Relaxed structures: Fm-3m Pt(100) on P6/mmm LaGa2(10-12)

9 cells of Pt(100) on 2 of LaGa2(10-12), with [01-1] along [1-210]; the film is strained by +3.7% and +2.6% in the plane and −5.4% along its normal. The learned potential PET-MAD placed the film on the substrate, for up to three pairs of terminations. DFT then relaxed up to 6 Å on each side of the interface, with the rest of the substrate held and the rest of the film rigid, and the same atoms of each slab alone.

The interface (Ga28La14Pt54), relaxed in r2SCAN+rVV10:
96
Lattice="8.5663 0 0 0 8.6544 0 0 0 35.84" pbc="T T F"
Ga 2.138 8.523 6.525
Ga 6.421 8.523 6.525
Ga 4.279 1.042 7.072
Ga 8.562 1.042 7.072
La 4.281 6.599 7.24
La 8.564 6.599 7.24
Ga 4.28 3.385 8.074
Ga 8.563 3.385 8.074
Ga 2.138 4.506 8.669
Ga 6.421 4.506 8.669
La 2.144 1.42 9.274
La 6.427 1.42 9.274
Ga 2.139 6.849 9.56
Ga 6.422 6.849 9.56
Ga 4.28 7.809 10.422
Ga 8.563 7.809 10.422
La 0.004 4.635 11.116
La 4.287 4.635 11.116
Ga 0 1.323 11.695
Ga 4.283 1.323 11.695
Ga 2.142 2.383 12.332
Ga 6.425 2.383 12.332
La 2.142 7.77 12.969
La 6.425 7.77 12.969
Ga 2.146 4.531 13.632
Ga 6.422 4.531 13.633
Ga 0.001 5.541 14.316
Ga 4.284 5.535 14.384
La 4.282 2.343 14.905
La -0.001 2.35 14.872
Ga 0 7.649 15.472
Ga 4.282 7.69 15.505
Ga 2.124 0.19 15.945
Ga 6.44 0.191 15.942
Ga 2.044 2.358 17.313
Ga 6.517 2.359 17.31
La 2.185 5.667 17.263
La 6.377 5.667 17.261
Ga 4.281 3.396 17.843
La 8.562 0.078 18.44
La 4.284 0.288 18.423
Ga 8.561 3.43 18.403
Pt 4.277 5.046 19.614
Pt 1.636 2.056 19.857
Pt 6.915 2.054 19.856
Pt 1.446 4.825 19.962
Pt 7.105 4.825 19.962
Pt 4.274 2.45 20.215
Pt 1.635 7.474 20.233
Pt 6.909 7.475 20.229
Pt 4.272 7.471 20.528
Pt 8.555 0.449 21.834
Pt 2.839 0.565 21.924
Pt 5.707 0.565 21.924
Pt 8.557 3.226 21.917
Pt 8.556 6.128 22.006
Pt 2.709 3.295 22.116
Pt 5.838 3.296 22.115
Pt 2.844 5.935 22.131
Pt 5.702 5.935 22.129
Pt 1.425 7.609 23.832
Pt 4.272 7.62 23.831
Pt 7.119 7.609 23.832
Pt 1.383 1.775 23.902
Pt 4.273 1.807 23.897
Pt 7.162 1.775 23.902
Pt 7.179 4.685 23.95
Pt 4.273 4.643 23.968
Pt 1.365 4.685 23.95
Pt 2.845 0.364 25.741
Pt 5.7 0.364 25.741
Pt 8.556 0.364 25.741
Pt 2.845 3.248 25.741
Pt 5.7 3.248 25.741
Pt 8.556 3.248 25.741
Pt 2.845 6.133 25.741
Pt 5.7 6.133 25.741
Pt 8.556 6.133 25.741
Pt 1.419 1.806 27.6
Pt 4.275 1.806 27.6
Pt 7.13 1.806 27.6
Pt 1.419 4.691 27.6
Pt 4.275 4.691 27.6
Pt 7.13 4.691 27.6
Pt 1.419 7.576 27.6
Pt 4.275 7.576 27.6
Pt 7.13 7.576 27.6
Pt 2.849 0.365 29.411
Pt 5.704 0.365 29.411
Pt 8.56 0.365 29.411
Pt 2.849 3.25 29.411
Pt 5.704 3.25 29.411
Pt 8.56 3.25 29.411
Pt 2.849 6.135 29.411
Pt 5.704 6.135 29.411
Pt 8.56 6.135 29.411

The strained slab of Fm-3m Pt(100) alone (Pt54), relaxed in r2SCAN+rVV10:
54
Lattice="8.5663 0 0 0 8.6544 0 0 0 22.4" pbc="T T F"
Pt 1.41 1.888 6.605
Pt 4.266 1.888 6.605
Pt 7.121 1.888 6.605
Pt 1.41 4.773 6.605
Pt 4.266 4.773 6.605
Pt 7.121 4.773 6.605
Pt 1.41 7.658 6.605
Pt 4.266 7.658 6.605
Pt 7.121 7.658 6.605
Pt 2.838 0.446 8.426
Pt 5.693 0.446 8.426
Pt 8.548 0.446 8.426
Pt 2.838 3.331 8.426
Pt 5.693 3.331 8.426
Pt 8.548 3.331 8.426
Pt 2.838 6.215 8.426
Pt 5.693 6.215 8.426
Pt 8.548 6.215 8.426
Pt 1.409 1.888 10.277
Pt 4.264 1.888 10.277
Pt 7.12 1.888 10.277
Pt 1.409 4.773 10.277
Pt 4.264 4.773 10.277
Pt 7.12 4.773 10.277
Pt 1.409 7.657 10.277
Pt 4.264 7.657 10.277
Pt 7.12 7.657 10.277
Pt 2.836 0.445 12.131
Pt 5.692 0.445 12.131
Pt 8.547 0.445 12.131
Pt 2.836 3.33 12.131
Pt 5.692 3.33 12.131
Pt 8.547 3.33 12.131
Pt 2.836 6.215 12.131
Pt 5.692 6.215 12.131
Pt 8.547 6.215 12.131
Pt 1.411 1.888 13.99
Pt 4.266 1.888 13.99
Pt 7.122 1.888 13.99
Pt 1.411 4.772 13.99
Pt 4.266 4.772 13.99
Pt 7.122 4.772 13.99
Pt 1.411 7.657 13.99
Pt 4.266 7.657 13.99
Pt 7.122 7.657 13.99
Pt 2.841 0.447 15.801
Pt 5.696 0.447 15.801
Pt 8.551 0.447 15.801
Pt 2.841 3.332 15.801
Pt 5.696 3.332 15.801
Pt 8.551 3.332 15.801
Pt 2.841 6.217 15.801
Pt 5.696 6.217 15.801
Pt 8.551 6.217 15.801

The interface (Ga28La14Pt54), relaxed in r2SCAN+rVV10:
96
Lattice="8.5663 0 0 0 8.6544 0 0 0 35.84" pbc="T T F"
La 2.128 3.409 6.687
La 6.411 3.409 6.687
Ga 2.134 0.075 7.294
Ga 6.417 0.075 7.294
Ga 4.274 1.379 7.488
Ga 8.558 1.379 7.488
La 4.277 6.799 8.275
La 8.56 6.799 8.275
Ga 4.275 3.543 8.877
Ga 8.558 3.543 8.877
Ga 2.134 4.65 9.516
Ga 6.417 4.65 9.516
La 2.143 1.39 10.27
La 6.426 1.39 10.27
Ga 2.133 6.812 10.743
Ga 6.417 6.812 10.743
Ga 4.275 7.837 11.433
Ga 8.559 7.837 11.433
La 0 4.59 12.058
La 4.283 4.59 12.058
Ga 0 1.323 12.695
Ga 4.283 1.323 12.695
Ga 2.142 2.383 13.332
Ga 6.425 2.383 13.332
La 2.14 7.788 13.991
La 6.423 7.842 14.196
Ga 2.14 4.578 14.472
Ga 6.423 4.457 14.668
Ga 4.298 5.695 15.076
Ga 8.549 5.695 15.075
La 0.381 2.185 15.906
La 3.899 2.185 15.907
Ga 0.006 7.791 16.644
Ga 4.273 7.791 16.644
Ga 6.423 2.893 16.842
Ga 6.423 0.341 17.459
La 2.14 5.576 17.537
La 6.424 5.726 17.772
Ga 2.14 0.058 17.962
Ga 2.14 2.808 18.605
Ga 4.953 2.988 18.865
Ga 7.893 2.988 18.865
Pt 0.39 7.207 19.164
Pt 3.889 7.207 19.165
Pt 0.692 1.146 19.798
Pt 3.589 1.146 19.798
Pt 6.423 1.172 19.846
Pt 0.758 4.622 19.966
Pt 3.522 4.621 19.966
Pt 6.423 7.187 20.138
Pt 6.423 4.439 20.36
Pt 2.139 2.853 21.694
Pt 4.911 2.766 21.802
Pt 7.933 2.766 21.802
Pt 2.14 8.61 21.798
Pt 4.845 5.926 21.927
Pt 8 5.925 21.927
Pt 2.139 5.953 21.863
Pt 4.904 8.645 21.889
Pt 7.942 8.645 21.889
Pt 6.422 4.336 23.638
Pt 0.74 1.492 23.721
Pt 3.538 1.492 23.721
Pt 6.422 1.481 23.714
Pt 0.721 4.327 23.676
Pt 3.557 4.327 23.676
Pt 6.422 7.248 23.74
Pt 0.734 7.282 23.79
Pt 3.545 7.282 23.79
Pt 2.139 0.04 25.563
Pt 4.994 0.04 25.563
Pt 7.85 0.04 25.563
Pt 2.139 2.925 25.563
Pt 4.994 2.925 25.563
Pt 7.85 2.925 25.563
Pt 2.139 5.81 25.563
Pt 4.994 5.81 25.563
Pt 7.85 5.81 25.563
Pt 0.714 1.483 27.422
Pt 3.569 1.483 27.422
Pt 6.425 1.483 27.422
Pt 0.714 4.368 27.422
Pt 3.569 4.368 27.422
Pt 6.425 4.368 27.422
Pt 0.714 7.252 27.422
Pt 3.569 7.252 27.422
Pt 6.425 7.252 27.422
Pt 2.143 0.042 29.234
Pt 4.999 0.042 29.234
Pt 7.854 0.042 29.234
Pt 2.143 2.927 29.234
Pt 4.999 2.927 29.234
Pt 7.854 2.927 29.234
Pt 2.143 5.812 29.234
Pt 4.999 5.812 29.234
Pt 7.854 5.812 29.234
